Relaxed structures from a DFT study of a Ga dangling bond (backed by two As and one O) near the interface of Al2O3 on cation-terminated In0.5Ga0.5As(001)

They can include metastable forms and reference structures, such as a clean host or a free molecule. Learned potentials proposed many of the starting structures, and made any amorphous part.

A periodic cell (Al116As96Ga56H3In56O196, net moment 1 μB), relaxed in HSE06:
523
Lattice="11.849 11.7451 0 -11.849 11.7451 0 0.4268 0.5867 31.418" pbc="T T T"
In -5.336 5.627 0.027
In -5.301 17.395 0.013
Ga -2.776 3.137 0.116
Ga 2.533 3.387 0.127
O -3.985 10.559 0.126
O 7.869 10.579 0.12
In -11.397 11.84 0.085
In 0.506 11.839 0.084
Ga -2.754 14.871 0.074
In -0.404 6.538 0.249
Ga 2.68 15.046 0.238
In -0.43 18.359 0.275
In -5.693 11.783 0.474
In 6.137 11.785 0.46
Ga 2.928 9.146 0.849
Ga -8.932 9.172 0.835
Ga -2.875 9.243 0.83
Ga 8.966 9.266 0.841
As 4.434 4.707 1.442
As 4.399 16.482 1.525
As -1.6 4.706 1.683
As -4.176 13.536 1.656
As 7.641 13.534 1.669
As -1.581 16.452 1.653
As -4.315 7.446 1.759
As 1.562 7.434 1.812
As -10.16 13.411 1.795
As 1.704 13.405 1.832
As -4.299 19.204 1.76
As 1.556 19.215 1.819
As -1.29 10.749 1.868
As 10.543 10.761 1.89
As -7.418 10.624 2.011
As 4.438 10.612 2.016
In 0.053 3.202 3.119
In -5.893 15.011 3.055
In 0.063 14.959 3.11
In 5.934 15.006 3.085
Ga 3.152 6.055 3.166
Ga -2.802 12.091 3.223
Ga 9.024 12.101 3.24
Ga 3.115 17.829 3.194
Ga -2.957 6.071 3.269
In -5.84 8.957 3.28
In 6.016 8.953 3.289
In 0.102 9.088 3.292
Ga -2.939 17.813 3.255
In 0.098 20.855 3.313
Ga -8.835 12.101 3.39
Ga 3.022 12.081 3.407
As 1.708 4.62 4.615
As -4.2 10.528 4.623
As 7.645 10.527 4.637
As 1.699 16.372 4.63
As -1.528 1.833 4.721
As -4.321 4.616 4.705
As -7.498 7.594 4.736
As -1.531 7.574 4.681
As 4.354 7.586 4.734
As 4.476 13.541 4.725
As -7.368 13.556 4.702
As -1.516 13.579 4.708
As -4.307 16.361 4.693
As -1.528 19.32 4.683
As -10.152 10.543 4.79
As 1.694 10.523 4.786
In 0.123 6.117 6.101
Ga -2.873 9.073 6.143
Ga 8.976 9.071 6.149
In -5.799 11.994 6.114
In 0.06 12.047 6.149
In 6.051 11.989 6.135
In 0.117 17.867 6.115
In 0.056 0.306 6.158
Ga -2.912 3.223 6.202
Ga 3.054 3.218 6.16
In -5.86 6.133 6.169
In 5.998 6.13 6.16
Ga -8.806 9.081 6.237
Ga 3.05 9.075 6.237
Ga -2.903 14.965 6.191
Ga 3.051 14.961 6.169
As 1.684 1.748 7.626
As -1.498 4.692 7.615
As 4.406 4.677 7.641
As -4.254 7.619 7.618
As 1.665 7.587 7.643
As 7.596 7.615 7.62
As -7.405 10.566 7.634
As -1.52 10.553 7.613
As 4.44 10.562 7.644
As 10.329 10.551 7.619
As -4.245 13.461 7.641
As 1.68 13.489 7.628
As -1.5 16.433 7.619
As 4.401 16.423 7.648
As 1.665 19.337 7.649
As 7.602 13.462 7.654
In 0.079 3.209 9.096
Ga 3.046 6.135 9.104
Ga -2.864 6.159 9.079
In -5.84 9.081 9.108
In 0.061 9.076 9.083
In 6.009 9.076 9.111
Ga -8.796 12.025 9.092
Ga -2.873 12.002 9.108
Ga 3.052 12.024 9.097
Ga 8.977 12.002 9.115
In -5.84 14.95 9.094
In 0.078 14.952 9.098
In 6.006 14.952 9.102
Ga -2.865 17.902 9.081
Ga 3.043 17.883 9.11
In 0.061 20.823 9.09
As -4.231 4.695 10.549
As -10.189 10.553 10.543
As 1.657 10.551 10.543
As -4.232 16.437 10.549
As 1.66 4.697 10.566
As -1.506 7.601 10.577
As 4.423 7.583 10.574
As -4.237 10.533 10.578
As 7.611 10.531 10.581
As -7.437 13.495 10.568
As -1.501 13.472 10.577
As 4.409 13.496 10.573
As 10.351 13.473 10.578
As 1.658 16.442 10.569
As -1.507 19.345 10.579
As 4.424 19.332 10.573
Ga -2.859 3.236 12.015
Ga 3.032 3.233 12.005
Ga -2.887 9.045 12.04
Ga 3.006 9.049 11.976
Ga 8.962 9.044 12.043
In -5.803 12.052 12.02
In 6.046 12.051 12.022
Ga -2.86 14.98 12.015
Ga 3.031 14.979 12.009
Ga 3.006 20.796 11.977
In 6.048 6.148 12.066
In -5.8 6.15 12.066
In 0.092 6.153 12.078
In 0.088 12.003 12.064
In 11.939 12.005 12.066
In 0.091 17.899 12.081
As -7.451 10.52 13.363
As 4.397 10.519 13.362
As 1.654 1.817 13.488
As -1.486 4.657 13.543
As 4.42 4.667 13.487
As -1.531 10.5 13.5
As 10.319 10.501 13.5
As -4.225 13.556 13.489
As 1.652 13.561 13.488
As 7.625 13.557 13.489
As -1.488 16.401 13.543
As 4.42 16.414 13.487
As -4.199 7.585 13.581
As 1.665 7.648 13.551
As -4.199 19.329 13.582
As 1.666 19.394 13.552
Ga -8.774 12.023 14.769
Ga 3.075 12.023 14.768
Ga 3.058 6.128 14.942
In -5.861 9.146 14.886
In 5.987 9.146 14.886
Ga -2.861 12.045 14.899
Ga 8.989 12.046 14.9
Ga 3.058 17.874 14.943
In -5.873 14.951 14.998
In 5.975 14.952 14.997
In 0.086 3.232 15.089
Ga -2.825 6.072 15.075
In -0.037 9.008 15.054
In 0.085 14.976 15.089
Ga -2.825 17.816 15.076
In -0.036 20.754 15.056
As -10.254 10.714 16.227
As 1.595 10.713 16.224
As -4.4 10.77 16.31
As 7.449 10.77 16.311
As -7.328 13.232 16.336
As 4.52 13.233 16.336
As 4.505 7.579 16.38
As 4.505 19.324 16.38
As 1.765 4.71 16.491
As -1.478 13.357 16.488
As 10.372 13.357 16.489
As -4.209 16.294 16.53
As 7.64 16.294 16.529
As 1.764 16.455 16.491
As -1.452 7.453 16.676
As -1.452 19.198 16.677
Ga 2.901 9.063 17.414
Ga 2.901 20.808 17.414
Ga -3.088 9.117 17.496
Ga 8.761 9.117 17.498
Ga -8.767 14.663 17.638
Ga 3.08 14.664 17.638
In -5.433 6.455 17.797
In 6.416 6.456 17.797
In 0.415 0.518 18.016
In 0.417 12.263 18.011
Ga -2.979 14.576 18.009
Ga 8.871 14.578 18.009
O 1.539 8.007 18.166
O 1.539 19.752 18.165
In 0.498 6.201 18.301
In -5.751 12.147 18.284
In 6.098 12.148 18.283
In 0.499 17.945 18.301
O -4.462 8.166 18.391
O 7.387 8.167 18.393
O 1.631 2.135 18.59
O 1.63 13.88 18.592
O -3.994 13.246 18.933
O 7.855 13.247 18.933
H -2.21 3.725 19.027
O -7.5 15.085 18.954
O 4.347 15.087 18.953
H -2.214 15.463 19.033
O -9.005 10.022 19.095
O 2.842 10.024 19.093
O -3.077 10.162 19.119
O 8.772 10.163 19.122
O 3.397 6.026 19.52
O 3.393 17.773 19.522
Al 1.382 8.992 19.598
O -7.483 12.454 19.604
O 4.368 12.455 19.603
Al 1.383 20.736 19.598
O -6.092 10.265 19.675
O 5.755 10.263 19.676
O 0.748 4.639 19.764
Al 4.601 4.843 19.797
Al -4.605 9.303 19.756
Al 7.243 9.303 19.759
O 0.742 16.381 19.762
Al 4.599 16.59 19.798
O -5.76 17.582 19.788
O 6.086 17.585 19.788
O -0.31 9.355 19.854
O -0.184 11.782 19.931
O 11.663 11.782 19.937
O -0.308 21.101 19.854
Al 1.182 2.973 20.074
Al -1.633 10.646 20.127
Al 10.217 10.646 20.129
Al -7.778 10.796 20.146
Al 4.07 10.798 20.145
Al 1.179 14.717 20.077
O -0.031 6.971 20.469
O -0.031 18.716 20.468
Al -7.441 14 20.582
Al 4.406 14.003 20.581
O -0.349 2.512 20.82
Al -3.806 13.229 20.754
Al 8.043 13.231 20.753
O -0.35 14.255 20.829
O -5.542 13.961 20.905
O 6.306 13.963 20.906
Al 3.13 6.819 21
O 2.303 8.328 20.953
Al 3.128 18.563 21.004
O 2.301 20.072 20.955
O 2.631 2.941 21.093
O -2.245 12.241 21.113
O 9.603 12.242 21.119
O 2.629 14.689 21.093
Al 0.489 5.527 21.247
O -4.624 8.216 21.192
O 7.228 8.213 21.194
Al 0.488 17.27 21.246
Al -0.807 8.351 21.34
Al -0.804 20.096 21.341
Al -5.619 6.719 21.356
Al 6.233 6.715 21.356
O -2.227 9.544 21.407
O -7.063 15.775 21.382
O 4.785 15.777 21.382
O -2.224 21.286 21.408
O -3.246 14.847 21.505
O 8.602 14.851 21.499
Al -0.391 12.592 21.617
Al 11.454 12.598 21.625
O -8.623 10.63 21.799
O 3.224 10.633 21.797
Al -1.519 3.293 21.937
O -4.467 11.943 21.931
O 7.38 11.943 21.926
Al -1.518 15.036 21.95
Al -5.101 15.437 21.913
Al 6.744 15.443 21.913
O 2.154 5.67 21.994
O 4.588 6.931 21.984
O 2.15 17.413 21.994
O 4.585 18.68 21.987
O -0.857 4.917 22.232
O -7.507 12.949 22.177
O 4.341 12.953 22.173
O -0.856 16.662 22.233
Al 3.104 4.091 22.435
O -10.568 12.676 22.385
O 1.28 12.679 22.383
Al 3.1 15.837 22.439
O -4.88 17.188 22.353
O 6.964 17.193 22.355
O -1.921 7.399 22.466
Al -3.322 8.559 22.49
O 0.377 9.05 22.526
Al 2.194 9.26 22.467
O -1.915 19.143 22.471
Al -3.318 20.3 22.49
O 0.377 20.798 22.528
Al 2.193 21.004 22.469
Al -5.828 12.843 22.617
Al 6.021 12.849 22.61
Al -2.827 11.497 22.8
Al 9.015 11.499 22.803
Al -8.943 12.117 22.816
Al 2.906 12.121 22.814
O -0.942 11.44 23.006
O 10.901 11.444 23.019
O -0.807 2.324 23.244
O -0.806 14.08 23.264
O -5.284 14.443 23.36
O 6.563 14.449 23.36
Al -1.538 6.04 23.486
Al -1.53 17.783 23.492
O 1.639 3.754 23.604
O 2.924 8.108 23.625
O 1.643 15.497 23.613
O 2.918 19.852 23.631
O 4.189 4.76 23.699
O -3.265 9.968 23.659
O 8.585 9.966 23.658
O 4.19 16.512 23.697
Al 1.069 2.07 23.781
Al 3.843 6.567 23.794
O -4.219 7.7 23.829
Al -0.004 10.229 23.808
Al 1.065 13.813 23.786
Al 3.845 18.316 23.804
O -4.21 19.436 23.83
Al -0.007 21.974 23.811
Al -4.541 6 24.041
O -2.961 12.902 23.956
O 8.875 12.91 23.955
Al -4.526 17.734 24.037
O 1.827 10.333 24.061
O 1.827 22.081 24.062
O -2.868 5.192 24.241
O -2.858 16.927 24.243
O -0.064 6.369 24.432
O -5.639 12.214 24.391
O 6.205 12.216 24.377
O -9.019 13.038 24.357
O 2.828 13.034 24.357
O -0.058 18.107 24.442
Al -4.466 13.518 24.592
Al 7.37 13.525 24.598
Al 1.218 5.12 24.716
O 5.309 6.814 24.735
Al 1.223 16.857 24.731
O 5.31 18.568 24.743
Al -1.506 13.439 24.918
Al 10.343 13.434 24.896
Al 8.211 8.947 25.088
Al -3.645 8.952 25.09
Al 2.435 8.98 25.086
Al 2.434 20.729 25.089
O 0.272 1.474 25.231
O 2.662 5.951 25.242
O -0.792 9.569 25.231
O 0.272 13.206 25.236
Al -6.778 16.427 25.244
Al 5.067 16.414 25.244
O -5.017 16.542 25.243
O 6.828 16.54 25.241
O -0.788 21.309 25.237
O 2.667 17.69 25.256
O -5.466 9.564 25.41
O 6.387 9.556 25.389
O -2.348 7.578 25.545
O -2.336 19.318 25.544
Al -3.288 4.152 25.708
Al -0.418 7.783 25.693
Al -3.281 15.895 25.719
Al -0.41 19.52 25.699
O -1.586 3.367 25.771
O -1.577 15.115 25.803
Al -6.422 8.172 25.904
Al 5.429 8.168 25.885
Al -5.734 11.247 25.881
Al 6.109 11.236 25.853
Al -8.127 13.235 25.879
Al 3.724 13.22 25.88
O -3.975 14.27 26.046
O -7.201 14.8 25.982
O 4.652 14.787 25.963
O 7.865 14.272 26.06
O 1.277 8.323 26.203
O 3.76 8.763 26.206
O 1.28 20.064 26.206
O 3.757 20.523 26.21
O 1.064 4.322 26.299
O -2.068 12.259 26.298
O 9.788 12.256 26.28
O 1.067 16.061 26.314
O 4.609 11.822 26.538
O -7.232 11.858 26.563
O -3.222 9.713 26.682
O 8.628 9.708 26.681
Al -1.53 10.515 26.693
Al 10.321 10.515 26.694
Al 0.762 1.069 26.836
Al 0.774 12.801 26.838
O 4.557 5.386 26.902
O 4.563 17.112 26.909
Al 2.647 5.129 27.004
O -0.685 6.586 27.036
Al -2.448 6.664 27.046
Al 2.651 16.863 27.022
Al -2.44 18.411 27.048
Al -0.406 3.681 27.067
O -5.244 7.475 27.081
O 6.596 7.491 27.079
O 0.28 11.184 27.06
O 2.426 13.242 27.12
O -9.433 13.263 27.118
Al -0.391 15.414 27.101
O -0.678 18.326 27.053
O 0.279 22.94 27.055
O -4.871 12.077 27.235
O 6.977 12.063 27.203
O -3.096 5.051 27.252
O -3.112 16.814 27.251
Al 8.489 13.028 27.36
Al -3.358 13.056 27.388
Al 2.634 8.108 27.587
Al 2.629 19.855 27.588
Al -6.973 15.445 27.741
Al 4.882 15.417 27.731
O -0.259 2.096 27.876
O -0.262 13.815 27.879
O 1.947 6.468 27.972
Al -4.181 8.848 28.025
Al 7.66 8.849 28.022
O 1.949 18.212 27.983
Al 5.621 6.361 28.128
Al 5.631 18.081 28.123
O 3.127 3.846 28.212
O -0.995 9.461 28.202
O 3.132 15.565 28.207
O -0.996 21.226 28.216
Al 5.44 12.122 28.35
Al 0.285 6.22 28.427
O 4.194 7.58 28.405
O -5.746 9.699 28.448
O 6.093 9.727 28.438
Al -6.41 12.172 28.371
Al 0.29 17.959 28.449
O 4.196 19.319 28.387
O -2.958 7.473 28.46
O 4.937 13.849 28.468
O -6.925 13.896 28.528
O -3.106 14.447 28.524
O 8.842 14.417 28.524
O -5.575 16.398 28.482
O 6.299 16.36 28.462
O -2.953 19.227 28.454
Al 0.405 10.407 28.603
Al 0.393 22.191 28.614
O -0.115 4.517 28.652
O 2 9.534 28.677
Al -8.76 13.734 28.742
Al -3.836 16.001 28.719
Al 8.041 15.967 28.717
O -0.066 16.247 28.691
O 1.988 21.297 28.672
O 9.249 12.061 28.823
Al 3.108 13.708 28.754
O -2.584 12.096 28.859
O -8.125 11.939 29.138
O 3.741 11.909 29.138
Al -1.198 13.109 29.249
Al 10.555 13.185 29.21
Al -6.631 8.566 29.42
Al 5.226 8.583 29.421
Al -1.83 20.234 29.449
Al -1.826 8.479 29.451
O -3.364 9.526 29.493
O 8.464 9.513 29.503
O 6.213 7.137 29.745
O -0.376 7.201 29.66
Al -8.798 10.498 29.744
O -0.038 11.748 29.727
O -0.382 18.943 29.678
O -0.057 23.566 29.704
O -5.666 7.101 29.756
Al 3.057 10.482 29.757
Al -3.764 11.171 29.778
Al 8.079 11.163 29.776
O -5.322 12.04 29.845
O 6.533 12.044 29.832
O 1.743 13.87 29.914
O 1.784 2.24 29.959
Al 0.577 3.56 29.996
Al 0.662 15.275 30.021
O -3.533 4.74 30.442
O -3.511 16.516 30.435
O -0.977 2.691 30.557
O -7.654 9.395 30.563
O 4.21 9.389 30.577
O -0.94 14.415 30.555
H 4.153 14.985 30.688
O 1.33 4.746 31.045
O 1.509 16.378 31.074
O -1.398 8.76 31.184
O -9.695 10.792 31.226
O 2.173 10.773 31.243
O -1.392 20.549 31.177
